Relaxed structures from a DFT study of Sb on N's site at the I1 stacking fault on (0001) in InN (P63mc)

They can include metastable forms and reference structures, such as a clean host or a free molecule. Learned potentials proposed many of the starting structures, and made any amorphous part.

A guest at one site (In108N107Sb), relaxed in r2SCAN:
216
Lattice="10.6427 -6.1446 0 0 12.2892 0 -1.7738 1.0241 25.7689" pbc="T T T"
N 5.32 -3.072 2.13
Sb 1.773 3.072 2.074
N 8.868 3.072 2.13
N 8.74 -3.089 2.159
N 3.625 -0.101 2.16
N 7.133 -0.022 2.163
N 5.448 3.055 2.159
N 7.056 6.123 2.163
N -0.049 6.263 2.159
N 3.596 6.264 2.159
N 1.773 9.261 2.163
N -0.08 12.187 2.159
In 5.396 -1.08 2.865
In 1.773 -0.978 2.859
In 8.908 -1.047 2.859
In 7.182 2.011 2.865
In 5.281 5.098 2.859
In 8.792 5.064 2.865
In 7.007 8.156 2.865
In -0.012 8.286 2.865
In 3.558 8.287 2.865
In 10.299 -4.294 3.016
In 3.889 1.851 3.017
In 1.774 5.516 3.016
N 1.774 -1.018 5.037
N 5.333 -1.033 5.04
N 8.875 -1.028 5.037
N 7.109 2.042 5.04
N 5.316 5.117 5.037
N 8.857 5.111 5.04
N -0.002 8.207 5.04
N 3.55 8.207 5.04
N 7.081 8.187 5.04
N -0.064 2.011 5.149
N 3.611 2.012 5.149
N 1.774 5.194 5.148
In 7.099 -0.002 5.734
In 1.773 3.072 5.655
In 7.092 6.143 5.735
In 1.774 9.22 5.735
In 5.321 -3.072 5.751
In 8.828 -3.057 5.781
In 3.554 -0.044 5.78
In 5.363 3.088 5.781
In 8.869 3.072 5.751
In -0.034 6.172 5.78
In 3.582 6.172 5.78
In -0.007 12.245 5.78
N 1.774 3.072 7.849
N 5.322 -3.072 7.915
N 8.855 -3.065 7.937
N 3.549 -0.017 7.937
N 7.095 0 7.903
N 5.336 3.08 7.937
N 8.869 3.072 7.915
N 7.097 6.145 7.903
N -0.013 6.153 7.937
N 3.562 6.153 7.937
N 1.774 9.215 7.903
N 0 12.273 7.937
In 5.331 -1.026 8.61
In 8.861 -1.019 8.619
In 7.102 2.041 8.61
In 0.008 2.052 8.569
In 3.54 2.052 8.568
In 1.774 5.112 8.569
In 5.331 5.126 8.618
In 8.861 5.118 8.61
In 0.003 8.201 8.61
In 3.546 8.201 8.61
In 7.09 8.186 8.61
In 1.774 11.254 8.618
N 0.003 2.05 10.743
N 3.545 2.05 10.741
N 1.775 5.117 10.743
N 5.327 -1.024 10.771
N 8.868 -1.023 10.778
N 7.098 2.044 10.771
N 5.324 5.122 10.777
N 8.866 5.119 10.772
N 0.003 8.195 10.772
N 3.548 8.196 10.771
N 7.095 8.19 10.772
N 1.774 11.262 10.777
In 8.875 -3.077 11.449
In -0.001 0.006 11.447
In 3.549 0.006 11.444
In 1.774 3.072 11.442
In 5.317 3.069 11.444
In 0.007 6.142 11.449
In 3.542 6.142 11.447
In 5.323 -3.072 11.459
In 7.098 -0.001 11.468
In 8.87 3.071 11.459
In 7.096 6.144 11.464
In 1.775 9.217 11.464
N 5.323 -3.071 13.627
N 8.873 -3.074 13.622
N 0 0.004 13.621
N 3.547 0.003 13.616
N 7.098 -0.002 13.636
N 1.773 3.073 13.615
N 5.319 3.071 13.616
N 8.869 3.07 13.627
N 0.003 6.142 13.622
N 3.544 6.143 13.621
N 7.097 6.144 13.631
N 1.775 9.216 13.631
In 8.869 -5.119 14.319
In 7.099 -2.053 14.319
In 3.549 -2.044 14.311
In 1.775 1.026 14.312
In 5.32 1.025 14.31
In 8.875 1.023 14.319
In 0.002 4.095 14.316
In 3.546 4.094 14.312
In 7.093 4.093 14.311
In 1.773 7.168 14.319
In 5.319 7.168 14.309
In 0 10.243 14.309
N 8.867 -5.119 16.484
N 7.096 -2.052 16.484
N 3.548 -2.047 16.473
N 1.776 1.026 16.479
N 5.319 1.025 16.47
N 8.873 1.025 16.484
N 0 4.096 16.484
N 3.547 4.093 16.479
N 7.094 4.095 16.473
N 1.771 7.17 16.484
N 5.321 7.169 16.47
N -0.001 10.24 16.47
In 8.87 -3.072 17.174
In 3.552 -0.001 17.162
In 7.091 0.002 17.152
In 1.774 3.072 17.171
In 5.325 3.069 17.162
In 8.869 3.078 17.161
In 0 6.143 17.174
In 3.551 6.145 17.153
In 7.089 6.142 17.16
In 1.773 9.223 17.16
In 5.316 9.213 17.161
In 0.001 12.285 17.153
N 8.866 -3.074 19.346
N 3.557 -0.005 19.324
N 7.085 0.006 19.312
N 1.776 3.071 19.344
N 5.331 3.066 19.324
N 8.869 3.085 19.324
N -0.001 6.148 19.346
N 3.556 6.15 19.313
N 7.083 6.139 19.323
N 1.773 9.23 19.323
N 5.31 9.21 19.324
N 0 12.279 19.313
In 3.547 -2.048 20.028
In 7.075 -2.038 19.992
In 1.774 1.003 19.993
In 5.32 1.025 20.028
In 8.85 1.036 19.992
In 0 4.096 20.027
In 3.566 4.106 19.993
In 7.094 4.097 20.028
In 8.867 7.147 19.992
In 1.791 7.181 19.992
In 5.321 7.169 20.028
In -0.001 10.24 20.028
N 3.546 -2.048 22.194
N 7.055 -2.029 22.15
N 1.776 0.982 22.152
N 5.321 1.023 22.196
N 8.832 1.048 22.151
N -0.001 4.096 22.222
N 3.585 4.115 22.151
N 7.094 4.097 22.194
N 8.864 7.126 22.151
N 1.808 7.193 22.151
N 5.319 7.168 22.195
N -0.001 10.243 22.195
In 8.804 -3.109 22.761
In 1.836 3.036 22.762
In -0.001 6.218 22.761
In -0.001 0.003 22.892
In 3.553 -0.004 22.89
In 7.096 -0.001 22.892
In 5.327 3.069 22.89
In 8.867 3.08 22.889
In 3.544 6.144 22.892
In 7.087 6.14 22.89
In 1.773 9.225 22.889
In 5.313 9.214 22.889
N 8.791 -3.116 24.908
N 1.848 3.029 24.91
N -0.001 6.232 24.909
N -0.001 0.024 25.068
N 3.557 0.001 25.056
N 7.114 -0.012 25.068
N 5.325 3.063 25.056
N 8.874 3.082 25.056
N 3.526 6.133 25.068
N 7.083 6.146 25.056
N 1.766 9.226 25.056
N 5.315 9.207 25.056
In -0.002 4.097 25.205
In 3.546 -2.048 25.737
In 7.094 4.097 25.737
In 8.854 -5.104 25.754
In 7.101 -2.068 25.753
In 1.786 1.041 25.754
In 5.335 1.015 25.756
In 3.539 4.077 25.754
In -1.755 7.173 25.753
In 1.752 7.172 25.753
In 5.304 7.16 25.757
In -0.001 10.259 25.756

A guest at one site (In108N107Sb), relaxed in r2SCAN:
216
Lattice="10.6427 -6.1446 0 0 12.2892 0 -1.7738 1.0241 25.7689" pbc="T T T"
In 8.781 -3.035 0.003
In 10.567 0.056 0.003
In 8.956 3.11 0.003
In 7.17 6.202 0.003
In 1.762 9.123 0.004
In 5.332 9.124 0.004
In 3.546 -0.395 0.155
In 1.431 3.269 0.154
In 5.664 3.271 0.155
N 8.855 -3.066 2.178
N 0.005 0.003 2.175
N 7.089 0.003 2.176
N 8.882 3.078 2.179
N 3.547 6.138 2.175
N -0.012 6.154 2.178
N 7.106 6.154 2.178
N 1.771 9.202 2.179
N 5.323 9.202 2.179
N 3.547 -0.073 2.287
N 1.71 3.109 2.286
N 5.384 3.109 2.287
In 3.547 2.049 2.793
In 7.095 -4.096 2.89
In 5.355 -1.052 2.919
In 8.865 -1.022 2.873
In -0.042 2.033 2.918
In 7.136 2.033 2.919
In 8.872 5.123 2.873
In 1.766 5.164 2.918
In 5.328 5.165 2.919
In 0 8.193 2.89
In 3.547 8.189 2.873
In 1.739 11.237 2.919
N 8.87 -1.024 5.042
N 3.547 2.049 4.987
N 8.868 5.12 5.042
N 3.547 8.194 5.042
N 7.095 -4.096 5.053
N 5.335 -1.032 5.075
N -0.014 2.041 5.075
N 7.109 2.041 5.075
N 1.773 5.137 5.075
N 5.322 5.137 5.075
N 0 8.193 5.053
N 1.759 11.257 5.076
In 8.863 -3.066 5.748
In 3.547 0.009 5.707
In 1.781 3.068 5.708
In 5.313 3.068 5.706
In 8.875 3.079 5.748
In -0.009 6.147 5.748
In 7.103 6.147 5.748
In 1.776 9.208 5.749
In 5.319 9.208 5.748
In 7.104 -0.005 5.756
In 3.547 6.155 5.756
In -0.009 12.285 5.756
N 8.867 -3.07 7.91
N -0.002 0 7.915
N 3.547 0.004 7.88
N 7.097 -0.001 7.916
N 1.776 3.071 7.882
N 5.317 3.07 7.88
N 8.871 3.075 7.91
N -0.003 6.144 7.91
N 3.546 6.146 7.915
N 7.099 6.145 7.911
N 1.775 9.213 7.911
N 5.32 9.213 7.91
In 7.096 -4.095 8.595
In 1.779 -1.021 8.58
In 5.314 -1.022 8.58
In 8.869 -1.024 8.6
In 3.547 2.049 8.579
In 0.005 2.053 8.585
In 7.09 2.053 8.58
In 1.772 5.114 8.585
In 5.322 5.114 8.58
In 8.87 5.121 8.6
In 0 8.192 8.595
In 3.548 8.191 8.6
N 1.776 -1.022 10.746
N 5.317 -1.023 10.746
N 3.547 2.049 10.747
N 7.092 2.051 10.746
N 5.321 5.118 10.746
N 7.097 -4.095 10.757
N 8.87 -1.025 10.76
N 0.002 2.05 10.752
N 1.773 5.117 10.752
N 8.871 5.121 10.76
N -0.001 8.19 10.757
N 3.548 8.191 10.76
In 5.322 -3.069 11.438
In 8.871 -3.072 11.445
In 0.004 0.001 11.44
In 3.546 0.001 11.44
In 7.092 0.001 11.43
In 1.775 3.071 11.445
In 5.319 3.073 11.44
In 8.866 3.07 11.438
In 0.001 6.142 11.446
In 3.549 6.14 11.44
In 7.092 6.143 11.436
In 1.773 9.22 11.436
N 5.321 -3.071 13.607
N 8.869 -3.07 13.617
N 0.003 -0.002 13.613
N 3.545 -0.001 13.613
N 7.095 -0.001 13.599
N 1.774 3.072 13.619
N 5.321 3.075 13.613
N 8.868 3.071 13.607
N -0.002 6.143 13.617
N 3.55 6.142 13.613
N 7.092 6.143 13.603
N 1.773 9.219 13.603
In 7.091 -2.044 14.3
In 1.774 1.023 14.311
In 5.325 1.022 14.291
In 8.863 1.025 14.3
In 0.001 4.095 14.312
In 3.548 4.096 14.311
In 7.099 4.099 14.3
In 1.775 7.174 14.291
In 5.326 7.172 14.299
In 8.865 7.165 14.291
In -0.001 10.235 14.3
In 3.547 10.236 14.3
N 7.084 -2.042 16.462
N 1.773 1.02 16.483
N 5.33 1.018 16.45
N 8.857 1.029 16.462
N -0.003 4.097 16.484
N 3.55 4.098 16.483
N 7.105 4.102 16.462
N 1.774 7.18 16.451
N 5.332 7.175 16.462
N 8.859 7.162 16.451
N 0 10.228 16.462
N 3.547 10.229 16.462
In 8.849 -3.082 17.13
In 3.565 -0.012 17.131
In 5.34 3.062 17.131
In -0.001 6.166 17.13
In 3.549 6.166 17.131
In -0.018 12.277 17.131
In 5.321 -3.072 17.166
In 7.095 -0.001 17.167
In 1.774 3.072 17.165
In 8.868 3.072 17.166
In 7.094 6.144 17.167
In 1.773 9.218 17.167
N 5.321 -3.072 19.332
N 8.83 -3.091 19.289
N 3.583 -0.024 19.289
N 7.093 0.001 19.334
N 5.36 3.054 19.289
N 8.868 3.072 19.332
N 7.096 6.145 19.334
N -0.004 6.187 19.289
N 3.55 6.187 19.289
N 1.773 9.215 19.334
N -0.036 12.265 19.289
N 1.774 3.072 19.36
In 1.773 0.95 19.9
In -0.064 4.133 19.899
In 3.611 4.133 19.899
In 8.871 -5.119 20.03
In 7.088 -2.045 20.028
In 5.319 1.025 20.031
In 8.862 1.029 20.028
In 7.102 4.099 20.028
In 1.773 7.166 20.03
In 5.327 7.173 20.028
In -0.001 10.233 20.028
In 3.548 10.233 20.028
N 1.773 0.937 22.047
N -0.077 4.14 22.047
N 3.623 4.14 22.047
N 8.889 -5.109 22.206
N 7.09 -2.038 22.194
N 5.3 1.036 22.206
N 8.857 1.023 22.194
N 7.099 4.106 22.194
N 1.773 7.145 22.206
N 5.332 7.168 22.194
N 0.006 10.232 22.194
N 3.541 10.232 22.194
In 1.773 3.073 22.343
In 5.321 -3.072 22.875
In 8.876 -3.052 22.891
In 0.02 -0.004 22.892
In 3.526 -0.003 22.892
In 7.079 0.009 22.895
In 5.314 3.092 22.892
In 8.868 3.072 22.875
In -0.014 6.129 22.891
In 3.561 6.129 22.892
In 7.11 6.154 22.895
In 1.773 9.199 22.895
N 5.32 -3.071 25.037
Sb 1.774 3.073 24.981
N 8.869 3.072 25.037
N 8.74 -3.055 25.066
N 3.595 -0.118 25.067
N 7.056 0.022 25.07
N 5.449 3.09 25.067
N -0.079 6.246 25.066
N 3.626 6.247 25.066
N 7.133 6.167 25.07
N 1.773 9.173 25.07
N -0.05 12.17 25.066
In -1.735 1.047 25.766
In 5.281 1.048 25.766
In 1.773 7.123 25.766
